Relaxed structures: Fm-3m CaTe(100) on Fm-3m ZrO2(111)

5 cells of CaTe(100) on 9 of ZrO2(111), with [001] along [1-21]; the film is strained by +1.7% and −2.2% in the plane and +0.3% along its normal. The learned potential PET-MAD placed the film on the substrate, for up to three pairs of terminations. DFT then relaxed up to 6 Å on each side of the interface, with the rest of the substrate held and the rest of the film rigid, and the same atoms of each slab alone.

The interface (30 Ca, 126 O, 30 Te and 63 Zr atoms), relaxed in r2SCAN+rVV10:
249
Lattice="0 6.2226 0 -16.1667 -3.1113 0 0 0 51.2" pbc="T T F"
O -16.164 -1.037 6.72
O -12.571 -1.037 6.72
O -8.979 -1.037 6.72
O -5.386 -1.037 6.72
O -14.368 2.074 6.72
O -10.775 2.074 6.72
O -7.182 2.074 6.72
O -3.59 2.074 6.72
O -1.793 5.186 6.72
Zr -14.372 -0.008 7.514
Zr -10.78 -0.008 7.514
Zr -7.187 -0.008 7.514
Zr -3.594 -0.008 7.514
Zr -12.576 3.103 7.514
Zr -8.983 3.103 7.514
Zr -5.391 3.103 7.514
Zr -1.798 3.103 7.514
Zr -0.002 6.214 7.514
O -14.368 -2.076 8.254
O -16.165 1.035 8.254
O -12.572 1.035 8.254
O -8.979 1.035 8.254
O -5.387 1.035 8.254
O -1.794 1.035 8.254
O -10.776 4.146 8.254
O -7.183 4.146 8.254
O -3.591 4.146 8.254
O -14.37 -0.002 9.662
O -10.777 -0.002 9.662
O -7.184 -0.002 9.662
O -3.592 -0.002 9.662
O -12.573 3.109 9.662
O -8.981 3.109 9.662
O -5.388 3.109 9.662
O -1.796 3.109 9.662
O 0.001 6.22 9.662
Zr -14.375 -2.076 10.407
Zr -12.579 1.035 10.407
Zr -8.986 1.035 10.407
Zr -5.393 1.035 10.407
Zr -1.801 1.035 10.407
Zr -10.782 4.146 10.407
Zr -7.19 4.146 10.407
Zr -3.597 4.146 10.407
Zr -0.004 4.146 10.407
O -12.573 -1.039 11.136
O -8.981 -1.039 11.136
O -14.37 2.072 11.136
O -10.777 2.072 11.136
O -7.184 2.072 11.136
O -3.592 2.072 11.136
O 0.001 2.073 11.136
O -5.388 5.184 11.136
O -1.796 5.184 11.136
O -14.37 -2.074 12.606
O -10.778 -2.074 12.606
O -12.574 1.037 12.606
O -8.982 1.037 12.606
O -5.389 1.037 12.606
O -1.796 1.037 12.606
O -7.185 4.148 12.606
O -3.593 4.148 12.606
O 0 4.148 12.606
Zr -12.574 -1.037 13.339
Zr -8.982 -1.037 13.339
Zr -5.389 -1.037 13.339
Zr -14.37 2.074 13.339
Zr -10.778 2.074 13.339
Zr -7.185 2.074 13.339
Zr -3.593 2.074 13.339
Zr 0 2.074 13.339
Zr -1.796 5.186 13.339
O -14.37 0 14.073
O -10.778 0 14.073
O -7.185 0 14.073
O -3.593 0 14.073
O 0 0 14.073
O -12.574 3.111 14.073
O -8.982 3.111 14.073
O -5.389 3.111 14.073
O -1.796 3.111 14.073
O -12.574 -1.037 15.54
O -8.982 -1.037 15.54
O -5.389 -1.037 15.54
O -14.37 2.074 15.54
O -10.778 2.074 15.54
O -7.185 2.074 15.54
O -3.593 2.074 15.54
O 0 2.074 15.54
O -1.796 5.186 15.54
Zr -14.37 0 16.273
Zr -10.778 0 16.273
Zr -7.185 0 16.273
Zr -3.593 0 16.273
Zr 0 0 16.273
Zr -12.574 3.111 16.273
Zr -8.982 3.111 16.273
Zr -5.389 3.111 16.273
Zr -1.796 3.111 16.273
O -14.37 -2.074 17.006
O -10.778 -2.074 17.006
O -12.574 1.037 17.006
O -8.982 1.037 17.006
O -5.389 1.037 17.006
O -1.796 1.037 17.006
O -7.185 4.148 17.006
O -3.593 4.148 17.006
O 0 4.148 17.006
O -14.37 0 18.473
O -10.778 0 18.473
O -7.185 0 18.473
O -3.593 0 18.473
O 0 0 18.473
O -12.574 3.111 18.473
O -8.982 3.111 18.473
O -5.389 3.111 18.473
O -1.796 3.111 18.473
Zr -14.37 -2.074 19.206
Zr -10.778 -2.074 19.206
Zr -12.574 1.037 19.206
Zr -8.982 1.037 19.206
Zr -5.389 1.037 19.206
Zr -1.796 1.037 19.206
Zr -7.185 4.148 19.206
Zr -3.593 4.148 19.206
Zr 0 4.148 19.206
O -12.574 -1.037 19.94
O -8.982 -1.037 19.94
O -5.389 -1.037 19.94
O -14.37 2.074 19.94
O -10.778 2.074 19.94
O -7.185 2.074 19.94
O -3.593 2.074 19.94
O 0 2.074 19.94
O -1.796 5.186 19.94
O -10.781 4.072 21.319
O -14.442 -2.17 21.431
O -5.401 0.984 21.439
O -1.769 1.006 21.36
O -12.632 1.169 21.433
O -8.914 1.159 21.426
O -7.091 4.063 21.446
O -3.648 4.221 21.4
O -16.146 1.103 21.498
Zr -12.5 -1.022 22.149
Zr -9.076 -1.016 22.144
Zr -14.366 2.094 22.101
Zr -10.762 2.083 22.141
Zr -7.162 2.055 22.129
Zr -3.512 2.056 22.124
Zr -5.392 5.164 22.126
Zr -0.038 2.091 22.233
Zr -1.82 5.188 22.17
O -10.777 0.009 22.484
O -14.289 -0.161 22.822
O -1.907 3.135 22.785
O -7.266 -0.11 22.861
O -3.454 0.1 23.032
O -5.226 2.969 23.018
O -12.439 3.246 23.003
O -9.095 3.269 22.96
O -0.21 0.089 23.129
O -14.309 2.001 24.131
O -5.33 -1.024 24.204
O -7.367 2.039 24.18
O -0.062 2.548 24.302
O -9.268 -0.882 24.44
O -12.284 -0.804 24.432
O -10.698 1.86 24.405
Zr -14.238 0.041 24.925
Zr -7.3 0.011 24.933
O -3.341 2.041 24.877
O -1.886 5.038 24.857
Zr -12.556 3.146 25.078
Zr -5.439 3.071 25.077
Zr -8.999 3.173 25.064
Zr -3.813 -0.111 25.227
Zr -16.062 2.951 25.212
O -14.33 -2.055 25.391
Zr -1.645 2.998 25.479
O -7.22 4.163 25.5
Zr -10.775 0.139 25.572
O -5.616 1.039 25.656
O -12.729 1.231 25.999
O -8.724 1.085 26.117
O -15.57 1.179 26.145
O -10.821 3.94 26.109
O -4.247 4.281 26.246
O -1.072 1.125 26.291
Ca -14.264 1.044 28.238
Ca -7.803 0.956 28.425
Te -14.1 -2.125 28.527
Te -10.956 0.711 28.543
Te -4.366 0.936 28.478
Ca -10.918 3.849 28.495
Te -1.403 3.977 28.471
Ca -4.52 4.085 28.535
Ca -1.189 0.902 28.565
Te -7.759 4.03 28.556
Te -7.708 0.85 31.649
Te -14.189 0.865 31.602
Ca -14.155 -2.251 31.681
Ca -10.955 0.791 31.726
Ca -4.462 0.85 31.672
Te -1.224 0.829 31.707
Te -10.937 3.903 31.686
Ca -1.245 3.938 31.691
Ca -7.715 3.959 31.703
Te -4.481 3.962 31.706
Te -14.174 -2.272 34.857
Ca -14.174 0.839 34.857
Te -10.94 0.839 34.857
Ca -7.707 0.839 34.857
Te -4.474 0.839 34.857
Ca -1.24 0.839 34.857
Ca -10.94 3.95 34.857
Te -7.707 3.95 34.857
Ca -4.474 3.95 34.857
Te -1.24 3.95 34.857
Ca -14.174 -2.272 38.047
Te -14.174 0.839 38.047
Ca -10.94 0.839 38.047
Te -7.707 0.839 38.047
Ca -4.474 0.839 38.047
Te -1.24 0.839 38.047
Te -10.94 3.95 38.047
Ca -7.707 3.95 38.047
Te -4.474 3.95 38.047
Ca -1.24 3.95 38.047
Te -14.17 -2.268 41.202
Te -10.936 0.844 41.202
Te -4.47 0.844 41.202
Te -7.703 3.955 41.202
Te -1.236 3.955 41.202
Ca -14.164 0.842 41.257
Ca -7.698 0.842 41.257
Ca -1.231 0.842 41.257
Ca -10.931 3.953 41.257
Ca -4.464 3.953 41.257
Ca -14.167 -2.269 44.296
Ca -10.933 0.842 44.296
Ca -4.467 0.842 44.296
Ca -7.7 3.953 44.296
Ca -1.233 3.953 44.296
Te -14.168 0.844 44.465
Te -7.701 0.844 44.465
Te -1.234 0.844 44.465
Te -10.934 3.955 44.465
Te -4.468 3.955 44.465

The strained slab of Fm-3m CaTe(100) alone (30 Ca and 30 Te atoms), relaxed in r2SCAN+rVV10:
60
Lattice="0 6.2226 0 -16.1667 -3.1113 0 0 0 30.24" pbc="T T F"
Te -14.163 -2.271 7.109
Te -10.928 0.836 7.108
Te -4.464 0.84 7.108
Te -7.697 3.95 7.109
Te -1.229 3.954 7.108
Ca -14.161 0.837 7.28
Ca -7.695 0.837 7.279
Ca -1.229 0.84 7.281
Ca -10.929 3.946 7.281
Ca -4.462 3.95 7.279
Ca -14.164 -2.273 10.311
Ca -10.934 0.837 10.312
Ca -4.464 0.835 10.312
Ca -7.697 3.947 10.312
Ca -1.231 3.949 10.312
Te -14.165 0.84 10.369
Te -7.698 0.838 10.368
Te -1.231 0.84 10.37
Te -10.931 3.95 10.369
Te -4.464 3.949 10.369
Te -14.168 -2.275 13.524
Ca -14.168 0.836 13.524
Te -10.934 0.836 13.524
Ca -7.701 0.836 13.524
Te -4.468 0.836 13.524
Ca -1.234 0.836 13.524
Ca -10.934 3.947 13.524
Te -7.701 3.947 13.524
Ca -4.468 3.947 13.524
Te -1.234 3.947 13.524
Ca -14.168 -2.275 16.714
Te -14.168 0.836 16.714
Ca -10.934 0.836 16.714
Te -7.701 0.836 16.714
Ca -4.468 0.836 16.714
Te -1.234 0.836 16.714
Te -10.934 3.947 16.714
Ca -7.701 3.947 16.714
Te -4.468 3.947 16.714
Ca -1.234 3.947 16.714
Te -14.164 -2.271 19.869
Ca -14.158 0.839 19.925
Te -10.93 0.841 19.869
Ca -7.692 0.839 19.925
Te -4.464 0.841 19.869
Ca -1.225 0.839 19.925
Ca -10.925 3.951 19.925
Te -7.697 3.952 19.869
Ca -4.458 3.951 19.925
Te -1.23 3.952 19.869
Ca -14.161 -2.272 22.963
Ca -10.927 0.839 22.963
Ca -4.461 0.839 22.963
Ca -7.694 3.951 22.963
Ca -1.227 3.951 22.963
Te -14.162 0.841 23.132
Te -7.695 0.841 23.132
Te -1.228 0.841 23.132
Te -10.928 3.952 23.132
Te -4.462 3.952 23.132
